Relaxed structures from a DFT study of these cases:
- (benzene)(1,3-cyclohexadiene)ruthenium adsorbed on bare Mo(110)
- the reaction Ru(C6H6)(chd) → Ru(C6H6)* + chd* (Ru(C6H6)(chd) = (benzene)(1,3-cyclohexadiene)ruthenium) on bare Mo(110)
- the reaction Ru(C6H6)(chd) → C12H13Ru* + H* (by C-H scission; Ru(C6H6)(chd) = (benzene)(1,3-cyclohexadiene)ruthenium) on bare Mo(110)

They can include metastable forms and reference structures, such as a clean host or a free molecule. Learned potentials proposed many of the starting structures, and made any amorphous part.

A slab (C12H14Mo64Ru), relaxed in r2SCAN+rVV10 with the first 32 atoms held:
91
Lattice="10.8912 0 0 -3.6304 10.2683 0 0 0 27.5" pbc="T T F"
Mo 0.908 1.284 6
Mo 3.63 1.284 6
Mo 6.353 1.284 6
Mo 9.076 1.284 6
Mo 0 3.851 6
Mo 2.723 3.851 6
Mo 5.446 3.851 6
Mo 8.168 3.851 6
Mo -0.908 6.418 6
Mo 1.815 6.418 6
Mo 4.538 6.418 6
Mo 7.261 6.418 6
Mo -1.815 8.985 6
Mo 0.908 8.985 6
Mo 3.63 8.985 6
Mo 6.353 8.985 6
Mo 0 0 8.223
Mo 2.723 0 8.223
Mo 5.446 0 8.223
Mo 8.168 0 8.223
Mo -0.908 2.567 8.223
Mo 1.815 2.567 8.223
Mo 4.538 2.567 8.223
Mo 7.261 2.567 8.223
Mo -1.815 5.134 8.223
Mo 0.908 5.134 8.223
Mo 3.63 5.134 8.223
Mo 6.353 5.134 8.223
Mo -2.723 7.701 8.223
Mo 0 7.701 8.223
Mo 2.723 7.701 8.223
Mo 5.446 7.701 8.223
Mo 9.079 1.287 10.446
Mo 5.445 3.851 10.431
Mo 1.813 6.413 10.445
Mo -1.816 8.985 10.431
Mo 0.91 1.28 10.458
Mo 3.642 1.275 10.453
Mo 6.363 1.28 10.453
Mo 2.727 3.849 10.458
Mo -0.001 3.851 10.466
Mo 8.164 3.852 10.458
Mo -0.91 6.422 10.458
Mo 4.528 6.424 10.455
Mo 7.251 6.424 10.451
Mo 0.915 8.976 10.453
Mo 3.627 8.987 10.461
Mo 6.344 8.992 10.455
Mo 0.046 0.013 12.553
Mo -0.898 2.581 12.587
Mo 1.808 2.572 12.6
Mo 4.539 2.576 12.58
Mo 7.256 2.617 12.552
Mo -1.809 5.13 12.6
Mo 0.898 5.121 12.587
Mo 3.634 5.087 12.553
Mo 6.352 5.127 12.581
Mo -2.717 7.705 12.58
Mo -0.048 7.689 12.552
Mo 5.462 7.69 12.635
Mo -0.916 10.264 12.58
Mo 5.438 0.005 12.655
Mo 8.171 0.007 12.676
Mo 2.718 7.696 12.675
C 6.649 0.052 14.773
C 4.233 7.66 14.83
C 5.083 8.865 14.826
C 2.167 9.113 14.773
C 2.794 7.804 14.991
C 4.462 10.171 14.99
H 6.213 0.987 15.108
H 4.677 6.711 15.108
H 6.125 8.767 15.107
H 1.141 9.209 15.108
H 8.686 0.758 15.281
H 2.188 6.956 15.281
Ru 3.631 8.985 16.633
H 8.159 0.982 18.041
H 1.796 7.38 18.038
C 7.554 0.101 18.249
C 2.424 8.245 18.248
H 5.733 1.199 18.433
H 0.775 9.588 18.446
H 4.235 6.985 18.52
C 3.809 7.981 18.472
H 5.716 9.084 18.523
C 4.635 9.152 18.474
C 6.239 0.377 18.945
C 1.724 9.389 18.949
H 6.43 0.728 19.967
H 1.469 9.091 19.974

A slab (C12H14Mo64Ru), relaxed in r2SCAN+rVV10 with the first 32 atoms held:
91
Lattice="10.8912 0 0 -3.6304 10.2683 0 0 0 27.5" pbc="T T F"
Mo 0.908 1.284 6
Mo 3.63 1.284 6
Mo 6.353 1.284 6
Mo 9.076 1.284 6
Mo 0 3.851 6
Mo 2.723 3.851 6
Mo 5.446 3.851 6
Mo 8.168 3.851 6
Mo -0.908 6.418 6
Mo 1.815 6.418 6
Mo 4.538 6.418 6
Mo 7.261 6.418 6
Mo -1.815 8.985 6
Mo 0.908 8.985 6
Mo 3.63 8.985 6
Mo 6.353 8.985 6
Mo 0 0 8.223
Mo 2.723 0 8.223
Mo 5.446 0 8.223
Mo 8.168 0 8.223
Mo -0.908 2.567 8.223
Mo 1.815 2.567 8.223
Mo 4.538 2.567 8.223
Mo 7.261 2.567 8.223
Mo -1.815 5.134 8.223
Mo 0.908 5.134 8.223
Mo 3.63 5.134 8.223
Mo 6.353 5.134 8.223
Mo -2.723 7.701 8.223
Mo 0 7.701 8.223
Mo 2.723 7.701 8.223
Mo 5.446 7.701 8.223
Mo 9.058 1.3 10.45
Mo 2.703 3.824 10.428
Mo 8.154 3.861 10.448
Mo 4.541 6.422 10.386
Mo -1.794 8.973 10.45
Mo 0.922 8.975 10.448
Mo 6.367 9.004 10.439
Mo 0.904 1.278 10.455
Mo 3.646 1.268 10.453
Mo 6.354 1.283 10.458
Mo -0.02 3.86 10.454
Mo 5.438 3.859 10.47
Mo -0.908 6.418 10.457
Mo 1.826 6.413 10.471
Mo 7.246 6.431 10.482
Mo 3.647 8.975 10.481
Mo 0.033 0.047 12.506
Mo 1.781 2.519 12.515
Mo 8.186 0.017 12.64
Mo 7.243 2.571 12.588
Mo 9.933 2.604 12.583
Mo 3.604 5.097 12.611
Mo 9.061 5.133 12.59
Mo 6.329 5.152 12.648
Mo -2.714 7.724 12.64
Mo 0.009 7.686 12.588
Mo 2.747 7.685 12.648
Mo -0.856 10.233 12.583
Mo 1.819 10.255 12.59
Mo 4.537 2.539 12.659
Mo 0.881 5.124 12.659
Mo 5.493 7.768 12.69
H 3.354 2.638 14.374
C 3.597 3.789 14.413
H 1.368 4.043 14.372
C 2.372 4.656 14.413
C 6.68 8.163 14.562
C 5.465 9.022 14.56
Ru 4.469 6.324 14.741
H 7.659 8.702 14.667
H 5.646 10.124 14.663
H 7.355 6.218 15.3
H 3.406 9.011 15.298
H 5.521 3.809 15.42
H 1.747 6.475 15.42
C 6.529 6.923 15.362
C 4.346 8.467 15.361
C 4.524 4.255 15.48
C 2.501 5.684 15.48
C 5.705 6.862 16.526
C 4.562 7.67 16.526
C 3.881 4.159 16.86
C 2.625 5.046 16.86
H 3.631 3.11 17.073
H 1.72 4.46 17.073
H 5.902 6.156 17.321
H 3.829 7.621 17.32
H 4.583 4.466 17.637
H 2.68 5.811 17.637

A slab (C12H14Mo64Ru), relaxed in r2SCAN+rVV10 with the first 32 atoms held:
91
Lattice="10.8912 0 0 -3.6304 10.2683 0 0 0 27.5" pbc="T T F"
Mo 0.908 1.284 6
Mo 3.63 1.284 6
Mo 6.353 1.284 6
Mo 9.076 1.284 6
Mo 0 3.851 6
Mo 2.723 3.851 6
Mo 5.446 3.851 6
Mo 8.168 3.851 6
Mo -0.908 6.418 6
Mo 1.815 6.418 6
Mo 4.538 6.418 6
Mo 7.261 6.418 6
Mo -1.815 8.985 6
Mo 0.908 8.985 6
Mo 3.63 8.985 6
Mo 6.353 8.985 6
Mo 0 0 8.223
Mo 2.723 0 8.223
Mo 5.446 0 8.223
Mo 8.168 0 8.223
Mo -0.908 2.567 8.223
Mo 1.815 2.567 8.223
Mo 4.538 2.567 8.223
Mo 7.261 2.567 8.223
Mo -1.815 5.134 8.223
Mo 0.908 5.134 8.223
Mo 3.63 5.134 8.223
Mo 6.353 5.134 8.223
Mo -2.723 7.701 8.223
Mo 0 7.701 8.223
Mo 2.723 7.701 8.223
Mo 5.446 7.701 8.223
Mo 6.353 1.286 10.442
Mo 2.717 3.847 10.441
Mo 8.172 3.848 10.442
Mo -0.91 6.417 10.442
Mo 0.914 8.98 10.45
Mo 6.354 8.991 10.441
Mo 0.907 1.284 10.465
Mo 3.629 1.287 10.45
Mo 9.072 1.284 10.466
Mo -0.002 3.854 10.466
Mo 5.439 3.855 10.455
Mo 1.819 6.409 10.456
Mo 4.531 6.423 10.454
Mo 7.253 6.423 10.455
Mo -1.819 8.985 10.45
Mo 3.64 8.984 10.456
Mo 0.006 0.002 12.581
Mo 2.712 0.007 12.603
Mo 5.418 0.023 12.573
Mo 8.149 0.005 12.585
Mo 1.814 2.56 12.581
Mo 4.537 2.552 12.574
Mo 7.252 2.564 12.591
Mo 9.981 2.568 12.597
Mo -1.815 5.142 12.59
Mo 6.417 5.088 12.593
Mo 0.896 5.15 12.585
Mo -2.711 7.707 12.575
Mo -0.032 7.719 12.572
Mo 3.645 5.146 12.665
Mo 2.662 7.743 12.679
Mo 5.439 7.683 12.666
C 5.228 5.925 14.584
C 2.714 6.143 14.711
C 4.188 8.224 14.713
H 6.109 5.302 14.837
C 3.92 5.302 14.887
C 5.38 7.366 14.889
H 1.769 5.715 15.049
C 2.899 7.574 15.034
H 4.276 9.257 15.053
H 3.845 4.276 15.224
H 6.323 7.777 15.225
H 2.04 8.181 15.297
Ru 4.094 6.724 16.595
H 2.959 4.592 18.053
H 5.731 8.489 18.068
C 3.556 5.481 18.241
H 1.779 6.802 18.204
C 5.086 7.632 18.25
H 3.256 8.879 18.212
C 2.856 6.721 18.305
C 3.685 7.888 18.309
H 5.358 4.409 18.648
H 6.69 6.284 18.667
C 4.811 5.26 19.062
C 5.702 6.517 19.07
H 4.531 4.974 20.084
H 5.867 6.869 20.096

A slab (C12H14Mo64Ru), relaxed in r2SCAN+rVV10 with the first 32 atoms held:
91
Lattice="10.8912 0 0 -3.6304 10.2683 0 0 0 27.5" pbc="T T F"
Mo 0.908 1.284 6
Mo 3.63 1.284 6
Mo 6.353 1.284 6
Mo 9.076 1.284 6
Mo 0 3.851 6
Mo 2.723 3.851 6
Mo 5.446 3.851 6
Mo 8.168 3.851 6
Mo -0.908 6.418 6
Mo 1.815 6.418 6
Mo 4.538 6.418 6
Mo 7.261 6.418 6
Mo -1.815 8.985 6
Mo 0.908 8.985 6
Mo 3.63 8.985 6
Mo 6.353 8.985 6
Mo 0 0 8.223
Mo 2.723 0 8.223
Mo 5.446 0 8.223
Mo 8.168 0 8.223
Mo -0.908 2.567 8.223
Mo 1.815 2.567 8.223
Mo 4.538 2.567 8.223
Mo 7.261 2.567 8.223
Mo -1.815 5.134 8.223
Mo 0.908 5.134 8.223
Mo 3.63 5.134 8.223
Mo 6.353 5.134 8.223
Mo -2.723 7.701 8.223
Mo 0 7.701 8.223
Mo 2.723 7.701 8.223
Mo 5.446 7.701 8.223
Mo 0.906 1.293 10.441
Mo 3.634 1.28 10.448
Mo 9.08 1.281 10.449
Mo 1.818 6.407 10.444
Mo 4.53 6.422 10.445
Mo 0.895 8.946 10.42
Mo -1.802 9.024 10.416
Mo 6.343 1.272 10.455
Mo 2.747 3.84 10.478
Mo 5.454 3.823 10.478
Mo -0.021 3.859 10.478
Mo 8.152 3.878 10.48
Mo -0.915 6.416 10.458
Mo 7.269 6.436 10.452
Mo 3.638 8.981 10.45
Mo 6.346 8.988 10.455
Mo -0.007 0.022 12.586
Mo 2.704 0.04 12.555
Mo -0.863 2.543 12.582
Mo 1.85 2.55 12.587
Mo 7.28 2.47 12.613
Mo 0.877 5.155 12.589
Mo 3.589 5.152 12.589
Mo 6.32 5.275 12.614
Mo 0.022 7.668 12.556
Mo 2.741 7.678 12.585
Mo -2.654 7.781 12.55
Mo 1.753 10.214 12.561
Mo 5.364 7.736 12.688
Mo 4.596 10.265 12.658
Mo 4.598 2.58 12.779
Mo 9.024 5.11 12.783
C 7.853 6.491 14.306
C 5.756 1.138 14.433
C 7.248 1.102 14.499
C 6.359 6.545 14.477
H -2.526 7.504 14.547
H 7.617 0.031 14.628
H 5.253 0.131 14.629
H 6.005 7.633 14.618
Ru 6.923 3.886 14.756
H -1.39 5.14 14.912
H 4.028 2.323 15.088
C 5.126 2.259 15.118
C 8.412 5.356 15.131
C 7.868 2.01 15.494
H 8.944 1.923 15.612
C 5.964 5.639 15.582
H 4.884 5.565 15.73
C 5.75 2.846 16.279
C 7.108 2.586 16.548
C 8.262 5.717 16.613
H -2.067 6.633 16.835
C 6.747 5.909 16.872
H 5.136 3.388 16.987
H 8.681 4.927 17.238
H 6.54 6.929 17.223
H 7.571 2.941 17.46
H 6.41 5.237 17.666

A slab (C12H14Mo64Ru), relaxed in r2SCAN+rVV10 with the first 32 atoms held:
91
Lattice="10.8912 0 0 -3.6304 10.2683 0 0 0 27.5" pbc="T T F"
Mo 0.908 1.284 6
Mo 3.63 1.284 6
Mo 6.353 1.284 6
Mo 9.076 1.284 6
Mo 0 3.851 6
Mo 2.723 3.851 6
Mo 5.446 3.851 6
Mo 8.168 3.851 6
Mo -0.908 6.418 6
Mo 1.815 6.418 6
Mo 4.538 6.418 6
Mo 7.261 6.418 6
Mo -1.815 8.985 6
Mo 0.908 8.985 6
Mo 3.63 8.985 6
Mo 6.353 8.985 6
Mo 0 0 8.223
Mo 2.723 0 8.223
Mo 5.446 0 8.223
Mo 8.168 0 8.223
Mo -0.908 2.567 8.223
Mo 1.815 2.567 8.223
Mo 4.538 2.567 8.223
Mo 7.261 2.567 8.223
Mo -1.815 5.134 8.223
Mo 0.908 5.134 8.223
Mo 3.63 5.134 8.223
Mo 6.353 5.134 8.223
Mo -2.723 7.701 8.223
Mo 0 7.701 8.223
Mo 2.723 7.701 8.223
Mo 5.446 7.701 8.223
Mo 0.905 1.276 10.442
Mo 9.078 1.282 10.45
Mo 8.17 3.851 10.444
Mo -0.912 6.42 10.442
Mo 4.545 6.425 10.438
Mo 0.909 8.982 10.442
Mo 3.632 8.982 10.449
Mo 3.618 1.286 10.457
Mo 6.345 1.292 10.451
Mo 0.011 3.843 10.46
Mo 2.732 3.845 10.459
Mo 5.436 3.858 10.462
Mo 1.826 6.408 10.458
Mo 7.26 6.413 10.462
Mo -1.811 8.985 10.462
Mo 6.354 8.986 10.464
Mo 10.886 0.001 12.584
Mo 7.286 2.565 12.575
Mo 9.969 2.56 12.569
Mo -1.807 5.135 12.594
Mo 6.365 5.132 12.573
Mo 0.843 5.177 12.592
Mo -2.719 7.696 12.596
Mo 0.007 7.693 12.594
Mo 2.725 7.711 12.571
Mo 5.449 7.713 12.582
Mo -0.908 10.245 12.572
Mo 1.827 10.248 12.57
Mo 4.542 10.262 12.593
Mo 4.589 2.506 12.69
Mo 1.84 2.573 12.674
Mo 3.632 5.139 12.668
C 2.074 4.326 14.509
H 1.182 4.941 14.768
C 1.915 2.903 14.906
C 3.35 4.976 14.936
C 3.114 2.098 14.974
C 4.435 2.711 15.012
H 3.029 1.046 15.228
H 0.954 2.492 15.192
C 4.515 4.155 15.165
H 3.361 6.022 15.219
H 5.275 2.105 15.333
H 5.479 4.617 15.365
Ru 3.12 3.596 16.704
H 1.892 5.801 17.891
C 2.173 4.79 18.183
H 3.129 1.24 18.261
H 0.161 4.092 18.305
C 2.85 2.284 18.379
H 0.756 1.88 18.517
C 3.556 4.582 18.507
C 3.923 3.206 18.603
H 4.295 5.374 18.554
H 4.959 2.906 18.714
C 1.087 3.999 18.879
C 1.492 2.522 19.008
H 0.882 4.44 19.863
H 1.513 2.211 20.06

A slab (C12H14Mo64Ru), relaxed in r2SCAN+rVV10 with the first 32 atoms held:
91
Lattice="10.8912 0 0 -3.6304 10.2683 0 0 0 27.5" pbc="T T F"
Mo 0.908 1.284 6
Mo 3.63 1.284 6
Mo 6.353 1.284 6
Mo 9.076 1.284 6
Mo 0 3.851 6
Mo 2.723 3.851 6
Mo 5.446 3.851 6
Mo 8.168 3.851 6
Mo -0.908 6.418 6
Mo 1.815 6.418 6
Mo 4.538 6.418 6
Mo 7.261 6.418 6
Mo -1.815 8.985 6
Mo 0.908 8.985 6
Mo 3.63 8.985 6
Mo 6.353 8.985 6
Mo 0 0 8.223
Mo 2.723 0 8.223
Mo 5.446 0 8.223
Mo 8.168 0 8.223
Mo -0.908 2.567 8.223
Mo 1.815 2.567 8.223
Mo 4.538 2.567 8.223
Mo 7.261 2.567 8.223
Mo -1.815 5.134 8.223
Mo 0.908 5.134 8.223
Mo 3.63 5.134 8.223
Mo 6.353 5.134 8.223
Mo -2.723 7.701 8.223
Mo 0 7.701 8.223
Mo 2.723 7.701 8.223
Mo 5.446 7.701 8.223
Mo 0.026 3.847 10.432
Mo 8.187 3.854 10.445
Mo 1.819 6.415 10.45
Mo -1.827 8.964 10.407
Mo 0.876 8.97 10.434
Mo 0.928 1.278 10.454
Mo 3.646 1.293 10.46
Mo 6.357 1.283 10.502
Mo 9.05 1.301 10.474
Mo 2.741 3.836 10.46
Mo 5.468 3.841 10.46
Mo -0.902 6.406 10.46
Mo 4.536 6.418 10.453
Mo 7.255 6.418 10.45
Mo 3.617 8.995 10.453
Mo 6.333 9.001 10.452
Mo -3.574 10.21 12.526
Mo -0.841 2.538 12.607
Mo 1.797 2.562 12.607
Mo 0.929 5.107 12.587
Mo 3.642 5.139 12.564
Mo -1.797 5.163 12.553
Mo 6.352 5.171 12.556
Mo 0.014 7.676 12.575
Mo 2.708 7.69 12.585
Mo 5.43 7.719 12.566
Mo 8.164 7.687 12.568
Mo 1.809 10.172 12.635
Mo 4.547 2.545 12.712
Mo 7.306 2.682 12.725
Mo -0.887 10.239 12.674
Mo 8.128 0.022 12.794
C 8.712 1.834 14.379
C 3.058 1.597 14.487
H 7.416 3.68 14.479
H 5.225 9.797 14.599
H 9.768 2.174 14.659
C 3.071 0.143 14.79
Ru 6.163 1.107 14.836
H 2.115 2.115 14.787
C 8.305 0.492 14.929
H 4.285 3.396 14.934
C 4.274 2.302 15.044
C 7.59 2.665 14.994
H -1.463 10.034 15.28
C 0.699 9.927 15.422
H 0.813 8.85 15.501
C 7.733 0.47 16.232
C 4.814 1.85 16.31
C 4.872 0.446 16.473
C 7.911 2.969 16.45
H 8.849 3.537 16.516
H 3.952 9.759 16.679
H 7.131 3.597 16.887
H 5.158 2.544 17.066
C 8.02 1.614 17.184
H 5.338 0.006 17.347
H 9.015 1.486 17.629
H 7.311 1.573 18.015

A slab (C12H14Mo64Ru), relaxed in r2SCAN+rVV10 with the first 32 atoms held:
91
Lattice="10.8912 0 0 -3.6304 10.2683 0 0 0 27.5" pbc="T T F"
Mo 0.908 1.284 6
Mo 3.63 1.284 6
Mo 6.353 1.284 6
Mo 9.076 1.284 6
Mo 0 3.851 6
Mo 2.723 3.851 6
Mo 5.446 3.851 6
Mo 8.168 3.851 6
Mo -0.908 6.418 6
Mo 1.815 6.418 6
Mo 4.538 6.418 6
Mo 7.261 6.418 6
Mo -1.815 8.985 6
Mo 0.908 8.985 6
Mo 3.63 8.985 6
Mo 6.353 8.985 6
Mo 0 0 8.223
Mo 2.723 0 8.223
Mo 5.446 0 8.223
Mo 8.168 0 8.223
Mo -0.908 2.567 8.223
Mo 1.815 2.567 8.223
Mo 4.538 2.567 8.223
Mo 7.261 2.567 8.223
Mo -1.815 5.134 8.223
Mo 0.908 5.134 8.223
Mo 3.63 5.134 8.223
Mo 6.353 5.134 8.223
Mo -2.723 7.701 8.223
Mo 0 7.701 8.223
Mo 2.723 7.701 8.223
Mo 5.446 7.701 8.223
Mo 5.455 3.847 10.449
Mo 0.019 3.857 10.416
Mo 8.195 3.875 10.42
Mo 4.538 6.411 10.449
Mo -1.824 8.979 10.425
Mo 0.889 8.975 10.44
Mo 3.594 8.984 10.444
Mo 6.339 9.004 10.449
Mo 0.909 1.284 10.46
Mo 3.655 1.284 10.455
Mo 6.344 1.281 10.517
Mo 9.065 1.288 10.462
Mo 2.745 3.832 10.47
Mo -0.9 6.418 10.463
Mo 1.812 6.409 10.456
Mo 7.254 6.421 10.45
Mo 1.776 2.632 12.58
Mo 9.942 2.61 12.635
Mo 7.302 2.689 12.635
Mo 0.915 5.122 12.586
Mo 3.659 5.124 12.587
Mo 6.351 5.142 12.61
Mo -1.777 5.166 12.574
Mo 0.019 7.685 12.617
Mo 2.704 7.663 12.557
Mo 5.399 7.691 12.569
Mo 8.094 7.721 12.575
Mo -0.924 10.228 12.59
Mo 7.232 10.247 12.616
Mo 1.779 10.163 12.746
Mo 4.535 10.184 12.678
Mo 4.561 2.524 12.795
H 7.819 6.062 13.687
C 9.398 0.825 14.382
C 8.721 2.223 14.376
C 2.909 1.722 14.493
Ru 6.654 1.234 14.552
C 0.096 9.671 14.606
C 2.553 0.295 14.677
H 2.04 2.413 14.675
H 10.43 0.774 14.805
H -0.105 8.622 14.889
C 8.39 0.05 15.187
C 4.118 2.215 15.155
H 4.735 9.225 15.178
H 1.727 0.039 15.336
C 1.319 10.176 15.307
H 4.105 3.231 15.536
C 8.862 2.947 15.703
H 8.248 3.852 15.701
C 4.943 1.249 15.818
H -0.99 3.27 15.845
H 1.84 9.414 15.879
C 7.797 0.742 16.296
H 5.341 1.466 16.804
C 8.437 1.991 16.849
H 7.269 0.118 17.017
H 9.312 1.713 17.453
H 7.745 2.491 17.531

A slab (C12H14Mo64Ru), relaxed in r2SCAN+rVV10 with the first 32 atoms held:
91
Lattice="10.8912 0 0 -3.6304 10.2683 0 0 0 27.5" pbc="T T F"
Mo 0.908 1.284 6
Mo 3.63 1.284 6
Mo 6.353 1.284 6
Mo 9.076 1.284 6
Mo 0 3.851 6
Mo 2.723 3.851 6
Mo 5.446 3.851 6
Mo 8.168 3.851 6
Mo -0.908 6.418 6
Mo 1.815 6.418 6
Mo 4.538 6.418 6
Mo 7.261 6.418 6
Mo -1.815 8.985 6
Mo 0.908 8.985 6
Mo 3.63 8.985 6
Mo 6.353 8.985 6
Mo 0 0 8.223
Mo 2.723 0 8.223
Mo 5.446 0 8.223
Mo 8.168 0 8.223
Mo -0.908 2.567 8.223
Mo 1.815 2.567 8.223
Mo 4.538 2.567 8.223
Mo 7.261 2.567 8.223
Mo -1.815 5.134 8.223
Mo 0.908 5.134 8.223
Mo 3.63 5.134 8.223
Mo 6.353 5.134 8.223
Mo -2.723 7.701 8.223
Mo 0 7.701 8.223
Mo 2.723 7.701 8.223
Mo 5.446 7.701 8.223
Mo 9.086 1.295 10.426
Mo 5.461 3.866 10.433
Mo 1.8 6.409 10.448
Mo -1.823 8.975 10.433
Mo 3.622 8.972 10.42
Mo 0.925 1.265 10.457
Mo 3.631 1.282 10.465
Mo 6.363 1.276 10.481
Mo 2.733 3.85 10.465
Mo 0.001 3.853 10.459
Mo 8.161 3.859 10.457
Mo -0.905 6.415 10.461
Mo 4.543 6.418 10.456
Mo 7.258 6.421 10.456
Mo 0.891 8.993 10.469
Mo 6.338 8.993 10.471
Mo -0.874 2.581 12.535
Mo 1.82 2.584 12.626
Mo 7.239 2.598 12.6
Mo 0.919 5.132 12.586
Mo 3.636 5.124 12.572
Mo 6.348 5.139 12.587
Mo 9.073 5.137 12.597
Mo -2.704 7.694 12.562
Mo 0.002 7.699 12.591
Mo 2.715 7.716 12.565
Mo 5.453 7.699 12.634
Mo 7.256 10.246 12.597
Mo 8.163 0.041 12.721
Mo 5.394 0.054 12.66
Mo 4.557 2.605 12.66
Mo -0.947 10.245 12.668
C 4.027 8.689 14.477
Ru 3.495 1.362 14.558
C 3.451 10.034 14.614
C 9.391 0.526 14.686
C 7.969 0.893 14.708
H 5.981 7.638 14.684
H 3.229 7.922 14.655
H 2.371 10.146 14.823
H 10.036 1.397 14.869
H 7.604 1.881 15.015
C 5.3 8.353 15.242
H 7.18 9.372 15.515
C 6.112 9.605 15.589
H 1.957 3.588 15.956
H 0.867 1.357 16.126
H 5.06 7.766 16.136
C 1.938 1.437 16.242
C 2.558 2.709 16.154
H 4.432 3.793 16.225
C 3.955 2.825 16.31
C 2.713 0.281 16.472
C 4.734 1.665 16.497
H -1.388 9.576 16.517
C 4.113 0.393 16.574
H 5.81 1.743 16.579
H 5.913 9.884 16.633
H 1.084 9.772 16.713

A slab (C12H14Mo64Ru), relaxed in r2SCAN+rVV10 with the first 32 atoms held:
91
Lattice="10.8912 0 0 -3.6304 10.2683 0 0 0 27.5" pbc="T T F"
Mo 0.908 1.284 6
Mo 3.63 1.284 6
Mo 6.353 1.284 6
Mo 9.076 1.284 6
Mo 0 3.851 6
Mo 2.723 3.851 6
Mo 5.446 3.851 6
Mo 8.168 3.851 6
Mo -0.908 6.418 6
Mo 1.815 6.418 6
Mo 4.538 6.418 6
Mo 7.261 6.418 6
Mo -1.815 8.985 6
Mo 0.908 8.985 6
Mo 3.63 8.985 6
Mo 6.353 8.985 6
Mo 0 0 8.223
Mo 2.723 0 8.223
Mo 5.446 0 8.223
Mo 8.168 0 8.223
Mo -0.908 2.567 8.223
Mo 1.815 2.567 8.223
Mo 4.538 2.567 8.223
Mo 7.261 2.567 8.223
Mo -1.815 5.134 8.223
Mo 0.908 5.134 8.223
Mo 3.63 5.134 8.223
Mo 6.353 5.134 8.223
Mo -2.723 7.701 8.223
Mo 0 7.701 8.223
Mo 2.723 7.701 8.223
Mo 5.446 7.701 8.223
Mo 9.091 1.297 10.419
Mo 0.008 3.868 10.439
Mo 5.46 3.865 10.425
Mo -1.826 8.975 10.433
Mo 3.62 8.975 10.425
Mo 0.913 1.268 10.466
Mo 3.629 1.279 10.466
Mo 6.362 1.273 10.478
Mo 2.729 3.847 10.461
Mo 8.167 3.855 10.464
Mo -0.906 6.414 10.462
Mo 1.812 6.42 10.464
Mo 4.553 6.41 10.453
Mo 7.258 6.417 10.456
Mo 0.883 8.995 10.466
Mo 6.337 8.988 10.471
Mo 2.697 7.703 12.532
Mo -0.876 2.54 12.578
Mo 1.812 2.579 12.626
Mo 4.556 2.608 12.644
Mo 7.199 2.595 12.589
Mo 0.908 5.113 12.582
Mo 3.637 5.129 12.572
Mo 9.072 5.113 12.595
Mo 6.34 5.157 12.596
Mo -2.713 7.689 12.567
Mo -0.018 7.693 12.593
Mo 5.457 7.7 12.618
Mo 7.27 10.232 12.613
Mo 5.401 0.018 12.664
Mo -0.93 10.252 12.676
Mo 4.498 10.256 12.718
C 9.407 1.004 14.493
C 7.947 1.105 14.598
Ru 3.528 1.387 14.555
H 9.863 2.016 14.659
C 4.39 8.926 14.664
C 3.57 10.142 14.671
H 7.468 2.079 14.82
H 3.784 8.024 14.841
H -3.449 9.873 14.834
H 2.501 10.141 14.925
C 6.49 10.203 15.32
H 6.208 8.064 15.481
C 5.611 8.976 15.587
H 2.487 3.926 15.88
H 0.967 1.981 16.079
C 2.896 2.951 16.11
C 2.03 1.834 16.215
H 4.949 3.634 16.194
H 10.457 0.368 16.27
C 4.284 2.785 16.289
C 2.551 0.55 16.487
C 4.807 1.496 16.51
C 3.945 0.376 16.603
H 5.875 1.36 16.609
H 5.256 9.003 16.626
H -1.737 9.962 16.551
H 0.724 9.656 16.762

A slab (C12H14Mo64Ru), relaxed in r2SCAN+rVV10 with the first 32 atoms held:
91
Lattice="10.8912 0 0 -3.6304 10.2683 0 0 0 27.5" pbc="T T F"
Mo 0.908 1.284 6
Mo 3.63 1.284 6
Mo 6.353 1.284 6
Mo 9.076 1.284 6
Mo 0 3.851 6
Mo 2.723 3.851 6
Mo 5.446 3.851 6
Mo 8.168 3.851 6
Mo -0.908 6.418 6
Mo 1.815 6.418 6
Mo 4.538 6.418 6
Mo 7.261 6.418 6
Mo -1.815 8.985 6
Mo 0.908 8.985 6
Mo 3.63 8.985 6
Mo 6.353 8.985 6
Mo 0 0 8.223
Mo 2.723 0 8.223
Mo 5.446 0 8.223
Mo 8.168 0 8.223
Mo -0.908 2.567 8.223
Mo 1.815 2.567 8.223
Mo 4.538 2.567 8.223
Mo 7.261 2.567 8.223
Mo -1.815 5.134 8.223
Mo 0.908 5.134 8.223
Mo 3.63 5.134 8.223
Mo 6.353 5.134 8.223
Mo -2.723 7.701 8.223
Mo 0 7.701 8.223
Mo 2.723 7.701 8.223
Mo 5.446 7.701 8.223
Mo 3.628 1.28 10.42
Mo -0.003 3.85 10.442
Mo 7.27 6.425 10.413
Mo 3.628 8.982 10.425
Mo 6.36 8.975 10.45
Mo 0.903 1.291 10.468
Mo 6.325 1.286 10.463
Mo 9.061 1.295 10.461
Mo 2.735 3.836 10.466
Mo 5.445 3.853 10.491
Mo 8.16 3.861 10.465
Mo -0.908 6.416 10.462
Mo 1.824 6.408 10.453
Mo 4.562 6.419 10.46
Mo -1.814 8.987 10.458
Mo 0.906 8.991 10.454
Mo 1.822 2.517 12.549
Mo 0.002 0.002 12.583
Mo 5.394 0.013 12.584
Mo 9.946 2.559 12.628
Mo -1.82 5.179 12.551
Mo 0.922 5.154 12.613
Mo -2.711 7.722 12.593
Mo -0.001 7.701 12.587
Mo 2.691 7.698 12.57
Mo 5.503 7.688 12.557
Mo -0.904 10.264 12.59
Mo 4.572 10.261 12.559
Mo 4.524 2.553 12.713
Mo 3.593 5.18 12.728
Mo 6.399 5.163 12.662
Mo 7.282 2.546 12.762
C 7.722 1.076 14.542
H 8.534 0.286 14.568
C 8.37 2.394 14.632
Ru 5.408 3.856 14.586
C 2.408 5.226 14.582
C 3.149 6.496 14.59
H 2.483 7.413 14.6
H 1.29 5.304 14.716
H 9.48 2.405 14.791
H 5.598 0.703 14.922
H 2.505 3.17 15.302
C 7.61 3.451 15.302
C 3.055 4.11 15.271
H 8.092 4.425 15.365
C 4.309 6.613 15.443
C 6.567 0.707 15.466
H 4.834 7.567 15.463
H 3.082 9.954 15.831
C 6.609 3.118 16.252
C 4.052 4.321 16.25
C 4.715 5.594 16.275
C 6.431 1.672 16.642
H 5.53 5.765 16.967
H 5.47 1.518 17.142
H 4.182 3.611 17.056
H 6.488 3.819 17.073
H 7.209 1.423 17.38
